Relaxed crystal structures

Ac3GaO6 (Cmc21), relaxed in r2SCAN:
{"group": "Cmc2_1", "cell": {"a": 9.727, "b": 12.234, "c": 5.846}, "sites": [["Ac", "4a", 0, 0.1066, 0], ["Ac", "8b", 0.1932, 0.3921, 0.0335], ["Ga", "4a", 0, 0.3086, 0.5732], ["O", "4a", 0, 0.287, 0.2595], ["O", "4a", 0, 0.4513, 0.6892], ["O", "8b", 0.1482, 0.2421, 0.7267], ["O", "8b", 0.1585, 0.0099, 0.27]]}

Ac3InO6 (R-3), relaxed in r2SCAN:
{"group": "R-3", "cell": {"a": 10.461, "c": 11.63}, "sites": [["In", "3a", 0, 0, 0], ["In", "3b", 0, 0, 0.5], ["Ac", "18f", 0.0418, 0.2671, 0.1996], ["O", "18f", 0.0331, 0.2027, 0.4042], ["O", "18f", 0.1837, 0.1563, 0.1116]]}

Lu3GaO6 (Cmc21), relaxed in r2SCAN:
{"group": "Cmc2_1", "cell": {"a": 8.668, "b": 10.852, "c": 5.317}, "sites": [["Lu", "4a", 0, 0.1014, 0], ["Lu", "8b", 0.1927, 0.3953, 0.0505], ["Ga", "4a", 0, 0.306, 0.5784], ["O", "4a", 0, 0.2838, 0.2374], ["O", "4a", 0, 0.4621, 0.726], ["O", "8b", 0.1597, 0.2347, 0.7619], ["O", "8b", 0.1609, 0.0187, 0.2753]]}

Ac3GaO6 (P21/c), relaxed in r2SCAN:
{"group": "P2_1/n", "cell": {"a": 5.954, "b": 6.115, "c": 8.67, "beta": 87.75}, "sites": [["Ga", "2a", 0, 0, 0], ["Ac", "2d", 0, 0, 0.5], ["Ac", "4e", 0.519, 0.9534, 0.2511], ["O", "4e", 0.1143, 0.0482, 0.2231], ["O", "4e", 0.7335, 0.1839, 0.0573], ["O", "4e", 0.1779, 0.2729, 0.9312]]}

Ac3GaO6 (R-3), no spin, relaxed in r2SCAN:
{"group": "R-3", "cell": {"a": 10.288, "c": 11.208}, "sites": [["Ga", "3a", 0, 0, 0], ["Ga", "3b", 0, 0, 0.5], ["Ac", "18f", 0.0434, 0.2682, 0.1941], ["O", "18f", 0.0335, 0.1899, 0.403], ["O", "18f", 0.1785, 0.1516, 0.1017]]}
